Relaxed structures from a DFT study of the reaction As4(g) → As4* (adsorption of a growth species) on clean Ge(001)-2×1

They can include metastable forms and reference structures, such as a clean host or a free molecule. Learned potentials proposed many of the starting structures, and made any amorphous part.

A slab (As4Ge112H32), relaxed in r2SCAN+rVV10 with the first 64 atoms held:
148
Lattice="16.001 0 0 0 16.001 0 0 0 25" pbc="T T F"
H 2 0.829 6
H 6 0.829 6
H 10.001 0.829 6
H 14.001 0.829 6
H 2 3.171 6
H 6 3.171 6
H 10.001 3.171 6
H 14.001 3.171 6
H 2 4.829 6
H 6 4.829 6
H 10.001 4.829 6
H 14.001 4.829 6
H 2 7.171 6
H 6 7.171 6
H 10.001 7.171 6
H 14.001 7.171 6
H 2 8.83 6
H 6 8.83 6
H 10.001 8.83 6
H 14.001 8.83 6
H 2 11.172 6
H 6 11.172 6
H 10.001 11.172 6
H 14.001 11.172 6
H 2 12.83 6
H 6 12.83 6
H 10.001 12.83 6
H 14.001 12.83 6
H 2 15.172 6
H 6 15.172 6
H 10.001 15.172 6
H 14.001 15.172 6
Ge 2 2 7
Ge 6 2 7
Ge 10.001 2 7
Ge 14.001 2 7
Ge 2 6 7
Ge 6 6 7
Ge 10.001 6 7
Ge 14.001 6 7
Ge 2 10.001 7
Ge 6 10.001 7
Ge 10.001 10.001 7
Ge 14.001 10.001 7
Ge 2 14.001 7
Ge 6 14.001 7
Ge 10.001 14.001 7
Ge 14.001 14.001 7
Ge 0 2 8.414
Ge 4 2 8.414
Ge 8.001 2 8.414
Ge 12.001 2 8.414
Ge 0 6 8.414
Ge 4 6 8.414
Ge 8.001 6 8.414
Ge 12.001 6 8.414
Ge 0 10.001 8.414
Ge 4 10.001 8.414
Ge 8.001 10.001 8.414
Ge 12.001 10.001 8.414
Ge 0 14.001 8.414
Ge 4 14.001 8.414
Ge 8.001 14.001 8.414
Ge 12.001 14.001 8.414
Ge 7.977 0.003 9.828
Ge 4.003 4 9.824
Ge 7.932 4.001 9.824
Ge 12.039 4 9.818
Ge 15.953 4 9.826
Ge 4.045 8.003 9.821
Ge 7.977 7.998 9.828
Ge 12.074 8.002 9.821
Ge 15.992 8.003 9.823
Ge 4.007 12 9.822
Ge 7.932 12.001 9.826
Ge 12.016 12.001 9.832
Ge 15.942 12.001 9.823
Ge 4.044 15.999 9.821
Ge 12.074 15.999 9.821
Ge 15.991 15.999 9.823
Ge 9.987 4 11.114
Ge 10.04 8.01 11.132
Ge 1.969 11.999 11.15
Ge 9.962 12.001 11.149
Ge 10.04 15.992 11.131
Ge 2.021 0.011 11.158
Ge 1.971 3.999 11.166
Ge 2.021 7.99 11.158
Ge 14.038 0 11.331
Ge 5.961 4 11.327
Ge 13.987 4.001 11.335
Ge 6.009 8.003 11.321
Ge 14.038 8.001 11.332
Ge 5.963 12.001 11.327
Ge 13.978 12.001 11.335
Ge 6.008 15.998 11.322
Ge 10.031 2.007 12.498
Ge 2.025 6.001 12.547
Ge 10.031 5.993 12.497
Ge 2 10 12.536
Ge 10.004 9.995 12.542
Ge 2 14.001 12.532
Ge 10.004 14.007 12.541
Ge 2.025 1.998 12.551
Ge 5.936 1.992 12.778
Ge 14.046 2 12.797
Ge 5.936 6.008 12.779
Ge 14.046 6.002 12.799
Ge 5.981 10 12.786
Ge 14.023 10 12.795
Ge 5.981 14.001 12.787
Ge 14.023 14.002 12.797
Ge 8.075 2.044 14.011
Ge 8.075 5.954 14.011
Ge 11.934 1.841 14.113
Ge 3.869 6.083 14.15
Ge 11.934 6.163 14.114
Ge 3.907 9.866 14.139
Ge 11.929 9.88 14.125
Ge 0.104 10.125 14.146
Ge 8.069 10.135 14.123
Ge 0.106 13.878 14.143
Ge 8.069 13.862 14.122
Ge 3.905 14.138 14.137
Ge 11.928 14.126 14.125
Ge 3.871 1.92 14.151
Ge 0.121 2.153 14.153
Ge 0.124 5.85 14.151
Ge 1.014 0.013 14.913
Ge 1.015 7.99 14.913
Ge 8.989 8.027 14.92
Ge 3.014 12.002 14.92
Ge 11.017 12.002 14.913
Ge 8.989 15.971 14.919
Ge 11.161 4.002 14.962
Ge 3.242 4.002 15.328
Ge 8.653 3.999 15.424
Ge 3.397 0.018 15.738
Ge 3.397 7.984 15.739
Ge 11.384 8.013 15.744
Ge 8.624 11.999 15.733
Ge 11.383 15.992 15.744
Ge 0.665 4.002 15.785
Ge 0.626 12.002 15.752
As 6.244 4 16.281
As 3.626 4.017 17.831
As 5.702 2.799 18.313
As 5.702 5.243 18.288

A slab (As4Ge112H32), relaxed in r2SCAN+rVV10 with the first 64 atoms held:
148
Lattice="16.001 0 0 0 16.001 0 0 0 25" pbc="T T F"
H 2 0.829 6
H 6 0.829 6
H 10.001 0.829 6
H 14.001 0.829 6
H 2 3.171 6
H 6 3.171 6
H 10.001 3.171 6
H 14.001 3.171 6
H 2 4.829 6
H 6 4.829 6
H 10.001 4.829 6
H 14.001 4.829 6
H 2 7.171 6
H 6 7.171 6
H 10.001 7.171 6
H 14.001 7.171 6
H 2 8.83 6
H 6 8.83 6
H 10.001 8.83 6
H 14.001 8.83 6
H 2 11.172 6
H 6 11.172 6
H 10.001 11.172 6
H 14.001 11.172 6
H 2 12.83 6
H 6 12.83 6
H 10.001 12.83 6
H 14.001 12.83 6
H 2 15.172 6
H 6 15.172 6
H 10.001 15.172 6
H 14.001 15.172 6
Ge 2 2 7
Ge 6 2 7
Ge 10.001 2 7
Ge 14.001 2 7
Ge 2 6 7
Ge 6 6 7
Ge 10.001 6 7
Ge 14.001 6 7
Ge 2 10.001 7
Ge 6 10.001 7
Ge 10.001 10.001 7
Ge 14.001 10.001 7
Ge 2 14.001 7
Ge 6 14.001 7
Ge 10.001 14.001 7
Ge 14.001 14.001 7
Ge 0 2 8.414
Ge 4 2 8.414
Ge 8.001 2 8.414
Ge 12.001 2 8.414
Ge 0 6 8.414
Ge 4 6 8.414
Ge 8.001 6 8.414
Ge 12.001 6 8.414
Ge 0 10.001 8.414
Ge 4 10.001 8.414
Ge 8.001 10.001 8.414
Ge 12.001 10.001 8.414
Ge 0 14.001 8.414
Ge 4 14.001 8.414
Ge 8.001 14.001 8.414
Ge 12.001 14.001 8.414
Ge 4.024 0.002 9.828
Ge 4.07 4 9.824
Ge 7.999 4.001 9.824
Ge 12.049 4 9.826
Ge 15.964 4.001 9.818
Ge 4.024 7.998 9.828
Ge 7.957 8.003 9.821
Ge 12.011 8.002 9.823
Ge 15.928 8.002 9.821
Ge 4.069 12.001 9.826
Ge 7.994 12.001 9.822
Ge 12.061 12 9.824
Ge 15.986 12.001 9.832
Ge 7.957 15.999 9.821
Ge 12.01 15.999 9.823
Ge 15.929 15.999 9.822
Ge 2.015 4.002 11.115
Ge 1.962 8.009 11.131
Ge 2.039 12.002 11.149
Ge 1.962 15.994 11.132
Ge 9.98 0.01 11.158
Ge 10.03 4.002 11.167
Ge 9.981 7.99 11.158
Ge 10.032 12.002 11.15
Ge 13.963 -0.001 11.331
Ge 6.041 4 11.326
Ge 14.015 3.999 11.334
Ge 5.993 8.004 11.321
Ge 13.963 8.001 11.331
Ge 6.038 12.001 11.327
Ge 14.025 12 11.335
Ge 5.993 15.999 11.321
Ge 1.969 2.009 12.499
Ge 9.975 1.999 12.548
Ge 1.97 5.994 12.5
Ge 1.998 9.995 12.541
Ge 10.002 10.001 12.533
Ge 1.998 14.008 12.542
Ge 10.002 14.001 12.536
Ge 9.975 6.003 12.551
Ge 6.066 1.993 12.778
Ge 13.955 1.999 12.798
Ge 6.065 6.008 12.776
Ge 13.955 6 12.796
Ge 6.021 10 12.787
Ge 13.979 9.999 12.797
Ge 6.021 14.002 12.785
Ge 13.98 14.001 12.795
Ge 3.927 2.045 14.009
Ge 3.928 5.957 14.01
Ge 0.064 1.835 14.116
Ge 0.064 6.159 14.114
Ge 0.073 9.874 14.126
Ge 8.097 9.863 14.137
Ge 3.933 10.139 14.122
Ge 11.895 10.123 14.144
Ge 3.934 13.865 14.123
Ge 11.898 13.876 14.145
Ge 0.073 14.12 14.125
Ge 8.094 14.135 14.139
Ge 8.131 1.918 14.15
Ge 11.877 2.15 14.151
Ge 11.88 5.848 14.153
Ge 8.13 6.081 14.151
Ge 10.988 0.01 14.914
Ge 3.015 8.029 14.92
Ge 10.987 7.987 14.915
Ge 0.986 11.997 14.913
Ge 8.987 12 14.92
Ge 3.014 15.974 14.921
Ge 0.837 3.997 14.953
Ge 8.761 3.999 15.325
Ge 3.346 4.001 15.419
Ge 8.604 0.017 15.738
Ge 0.62 8.008 15.745
Ge 8.604 7.982 15.738
Ge 3.379 12.002 15.733
Ge 0.619 15.987 15.746
Ge 11.336 3.999 15.782
Ge 11.375 11.999 15.752
As 5.748 4 16.286
As 8.376 4.005 17.826
As 6.301 2.786 18.308
As 6.303 5.231 18.297

A slab (As4Ge112H32), relaxed in r2SCAN+rVV10 with the first 64 atoms held:
148
Lattice="16.001 0 0 0 16.001 0 0 0 25" pbc="T T F"
H 2 0.829 6
H 6 0.829 6
H 10.001 0.829 6
H 14.001 0.829 6
H 2 3.171 6
H 6 3.171 6
H 10.001 3.171 6
H 14.001 3.171 6
H 2 4.829 6
H 6 4.829 6
H 10.001 4.829 6
H 14.001 4.829 6
H 2 7.171 6
H 6 7.171 6
H 10.001 7.171 6
H 14.001 7.171 6
H 2 8.83 6
H 6 8.83 6
H 10.001 8.83 6
H 14.001 8.83 6
H 2 11.172 6
H 6 11.172 6
H 10.001 11.172 6
H 14.001 11.172 6
H 2 12.83 6
H 6 12.83 6
H 10.001 12.83 6
H 14.001 12.83 6
H 2 15.172 6
H 6 15.172 6
H 10.001 15.172 6
H 14.001 15.172 6
Ge 2 2 7
Ge 6 2 7
Ge 10.001 2 7
Ge 14.001 2 7
Ge 2 6 7
Ge 6 6 7
Ge 10.001 6 7
Ge 14.001 6 7
Ge 2 10.001 7
Ge 6 10.001 7
Ge 10.001 10.001 7
Ge 14.001 10.001 7
Ge 2 14.001 7
Ge 6 14.001 7
Ge 10.001 14.001 7
Ge 14.001 14.001 7
Ge 0 2 8.414
Ge 4 2 8.414
Ge 8.001 2 8.414
Ge 12.001 2 8.414
Ge 0 6 8.414
Ge 4 6 8.414
Ge 8.001 6 8.414
Ge 12.001 6 8.414
Ge 0 10.001 8.414
Ge 4 10.001 8.414
Ge 8.001 10.001 8.414
Ge 12.001 10.001 8.414
Ge 0 14.001 8.414
Ge 4 14.001 8.414
Ge 8.001 14.001 8.414
Ge 12.001 14.001 8.414
Ge 4.012 -0.001 9.825
Ge 7.945 -0.001 9.827
Ge 12.016 0.003 9.82
Ge 15.934 -0.001 9.825
Ge 4.06 4 9.822
Ge 7.987 4.001 9.822
Ge 12.063 4 9.822
Ge 15.984 4 9.825
Ge 4.013 8.001 9.825
Ge 7.945 8.001 9.827
Ge 12.016 7.997 9.82
Ge 15.936 8.001 9.825
Ge 4.062 12 9.823
Ge 7.989 12.002 9.824
Ge 12.063 12.001 9.821
Ge 15.986 12.001 9.827
Ge 1.966 -0.002 11.145
Ge 2.029 4.001 11.143
Ge 10.03 4.003 11.143
Ge 1.967 8.002 11.146
Ge 9.98 8.003 11.147
Ge 2.033 12.001 11.145
Ge 10.034 12.004 11.142
Ge 9.98 15.997 11.147
Ge 6.028 4.002 11.325
Ge 14.027 3.999 11.332
Ge 5.973 8.004 11.328
Ge 13.967 8.001 11.33
Ge 6.028 12.001 11.325
Ge 14.027 12 11.329
Ge 5.972 15.999 11.326
Ge 13.965 15.998 11.332
Ge 1.993 2 12.531
Ge 10 2.001 12.527
Ge 1.994 6 12.534
Ge 10 6 12.535
Ge 2 10.002 12.539
Ge 10.005 10.004 12.522
Ge 1.996 14 12.539
Ge 10.001 14.001 12.53
Ge 5.986 2 12.783
Ge 13.991 1.999 12.793
Ge 5.991 6.002 12.785
Ge 13.991 6 12.792
Ge 6.005 10.005 12.791
Ge 13.982 10 12.792
Ge 6 14 12.787
Ge 13.978 13.997 12.794
Ge 0.08 1.87 14.127
Ge 8.076 1.888 14.108
Ge 3.905 2.131 14.127
Ge 11.901 2.127 14.132
Ge 3.909 5.871 14.128
Ge 11.906 5.866 14.138
Ge 0.079 6.128 14.127
Ge 8.076 6.127 14.12
Ge 0.075 9.866 14.123
Ge 8.12 9.888 14.074
Ge 3.92 10.126 14.131
Ge 11.896 10.149 14.134
Ge 11.896 13.833 14.145
Ge 3.918 13.876 14.13
Ge 0.072 14.133 14.123
Ge 8.11 14.096 14.075
Ge 3.01 0 14.916
Ge 0.98 3.999 14.914
Ge 8.982 4.006 14.931
Ge 3.012 8 14.917
Ge 11.006 8.007 14.892
Ge 0.96 12 14.908
Ge 11.014 15.982 14.888
Ge 8.871 11.992 15.209
Ge 3.372 4.001 15.742
Ge 0.619 8 15.739
Ge 8.623 8.015 15.686
Ge 3.356 12.001 15.721
Ge 0.618 15.999 15.739
Ge 8.627 15.993 15.657
Ge 11.376 3.995 15.751
Ge 11.389 11.984 15.805
As 7.53 10.822 17.378
As 8.117 13.393 17.445
As 5.953 12.528 18.106
As 7.966 12.005 19.446
